Relaxed surfaces of CaSr2F6 (Immm)

Miller indices refer to the conventional cell with roughly a = 4.0 Å, b = 12.0 Å, c = 5.7 Å. A slab's termination, or an adsorbate's site, needn't be the most stable one. Unless it was free, the lattice is the bulk crystal's, which may come from another functional.

A (101) slab (4 Ca, 24 F and 8 Sr atoms), relaxed in r2SCAN+rVV10:
36
Lattice="6.9105 0 0 -3.4335 5.9972 0 0 0 26.9231" pbc="T T F"
F 0.056 0.097 7.762
F 3.335 2.003 7.768
F 0.081 3.889 7.768
Sr 4.607 3.994 8.527
Sr 1.177 5.983 8.527
Ca 1.164 2.008 8.649
F 2.278 0.031 9.375
F -1.105 1.993 9.375
F 2.296 3.96 9.446
F 1.187 2.048 10.975
F 4.549 3.996 11.005
F 1.208 5.933 11.005
Sr 5.769 1.982 11.827
Ca 2.322 4.004 11.821
Sr -1.147 5.991 11.827
F 3.415 2.058 12.62
F 0.089 3.986 12.62
F 3.437 5.929 12.684
F 2.348 4.049 14.239
F 5.803 1.923 14.303
F -1.214 5.992 14.303
Sr 3.449 1.999 15.096
Sr 0.021 3.987 15.096
Ca 3.463 5.974 15.102
F 1.121 1.933 15.948
F 4.577 4.045 15.918
F 1.236 5.982 15.918
F 0.012 0.021 17.477
F 3.413 1.988 17.548
F 0.03 3.95 17.548
Ca 1.144 1.973 18.274
Sr 4.608 3.995 18.396
Sr 1.178 5.984 18.396
F 2.227 0.092 19.155
F -1.027 1.978 19.155
F 2.252 3.884 19.161

A (031) slab (4 Ca, 24 F and 8 Sr atoms), relaxed in r2SCAN+rVV10:
36
Lattice="3.9989 0 0 1.9994 10.3869 0 0 0 26.9621" pbc="T T F"
F 3.999 6.894 7.725
F 3.999 0.093 7.841
F 1.999 3.299 7.816
Sr 1.999 8.086 8.548
Sr 3.999 4.551 8.579
Ca 1.999 1.134 8.658
F 3.999 2.233 9.425
F 3.999 9.282 9.387
F 1.999 5.731 9.458
F 1.999 1.135 10.985
F 3.999 4.663 11.047
F 1.999 7.994 11.026
Ca 1.999 5.759 11.817
Sr 3.999 2.307 11.854
Sr 3.999 9.202 11.873
F 1.999 3.534 12.625
F 3.999 6.849 12.605
F 1.999 10.359 12.76
F 1.999 5.785 14.202
F 3.999 2.223 14.337
F 3.999 9.294 14.357
Sr 1.999 3.449 15.108
Sr 3.999 6.942 15.089
Ca 1.999 10.384 15.145
F 1.999 1.093 15.915
F 1.999 8.149 15.936
F 3.999 4.621 15.977
F 3.999 0.025 17.504
F 1.999 3.523 17.537
F 3.999 6.862 17.575
Ca 3.999 4.622 18.304
Sr 1.999 1.205 18.383
Sr 1.999 8.057 18.414
F 3.999 2.458 19.146
F 1.999 5.663 19.121
F 3.999 9.25 19.237

A (051) slab (5 Ca, 30 F and 10 Sr atoms), relaxed in r2SCAN+rVV10:
45
Lattice="3.9989 0 0 1.9994 15.3671 0 0 0 26.6904" pbc="T T F"
F 3.999 1.828 7.727
Sr 1.999 3.193 8.321
F 3.999 14.164 8.453
F 3.999 4.497 8.736
F 1.999 10.7 9.057
Ca 1.999 15.313 9.064
F 1.999 1.189 9.581
Sr 3.999 12.004 9.675
F 3.999 7.309 9.871
F 1.999 13.333 10.254
Sr 1.999 8.609 10.383
F 1.999 3.947 10.592
Ca 3.999 5.26 10.99
F 3.999 9.942 11.039
F 3.999 0.493 11.321
F 1.999 6.445 11.581
Sr 1.999 1.83 11.941
F 3.999 12.456 12.121
F 3.999 3.201 12.339
Sr 1.999 13.808 12.715
F 1.999 9.208 12.778
Ca 3.999 10.433 13.345
F 3.999 15.122 13.327
F 3.999 5.744 13.363
F 1.999 11.658 13.912
Sr 1.999 7.058 13.976
F 1.999 2.298 14.351
F 3.999 8.41 14.569
Sr 3.999 3.669 14.749
F 1.999 14.421 15.11
F 1.999 5.006 15.37
Ca 1.999 0.239 15.701
F 3.999 10.924 15.651
F 3.999 1.552 16.098
Sr 1.999 12.257 16.307
F 1.999 7.533 16.437
F 3.999 13.557 16.819
Sr 3.999 8.862 17.016
F 3.999 4.31 17.109
Ca 1.999 5.553 17.626
F 1.999 10.166 17.633
F 1.999 1.002 17.954
F 3.999 6.702 18.238
Sr 3.999 2.306 18.369
F 1.999 3.671 18.963

A (010) slab (6 Ca, 36 F and 12 Sr atoms), relaxed in r2SCAN+rVV10 with the first 24 atoms held:
54
Lattice="3.9989 0 0 0 11.3252 0 0 0 33.3825" pbc="T T F"
F 0 1.376 13.726
Sr 1.999 2.831 13.678
F 0 4.287 13.726
F 0 7.038 13.726
Sr 1.999 8.494 13.678
F 0 9.949 13.726
Ca 0 0 15.652
F 1.999 1.337 15.652
F 1.999 4.325 15.652
Ca 0 5.663 15.652
F 1.999 7 15.652
F 1.999 9.988 15.652
F 0 1.376 17.578
Sr 1.999 2.831 17.625
F 0 4.287 17.578
F 0 7.038 17.578
Sr 1.999 8.494 17.625
F 0 9.949 17.578
Sr 0 0 19.657
F 1.999 1.456 19.704
F 1.999 4.207 19.704
Sr 0 5.663 19.657
F 1.999 7.118 19.704
F 1.999 9.87 19.704
Sr 0 0 7.846
F 1.999 1.451 7.784
F 1.999 9.875 7.783
F 0 4.02 9.621
F 0 7.305 9.62
F 0 1.419 9.729
Ca 1.999 2.79 9.728
Ca 1.999 8.536 9.727
F 0 9.906 9.729
Sr 0 5.663 11.507
F 1.999 1.449 11.616
F 1.999 4.203 11.579
F 1.999 7.123 11.579
F 1.999 9.876 11.616
Sr 0 0 11.71
F 0 1.49 21.64
Ca 1.999 2.832 21.595
F 0 4.172 21.64
F 0 7.157 21.626
F 0 9.831 21.625
Ca 1.999 8.493 21.701
F 1.999 1.471 23.523
F 1.999 4.191 23.523
Sr 0 5.691 23.574
F 1.999 7.037 23.552
F 1.999 9.95 23.552
Sr 0 11.296 23.573
Sr 1.999 2.831 25.473
F 0 1.401 25.635
F 0 4.26 25.636
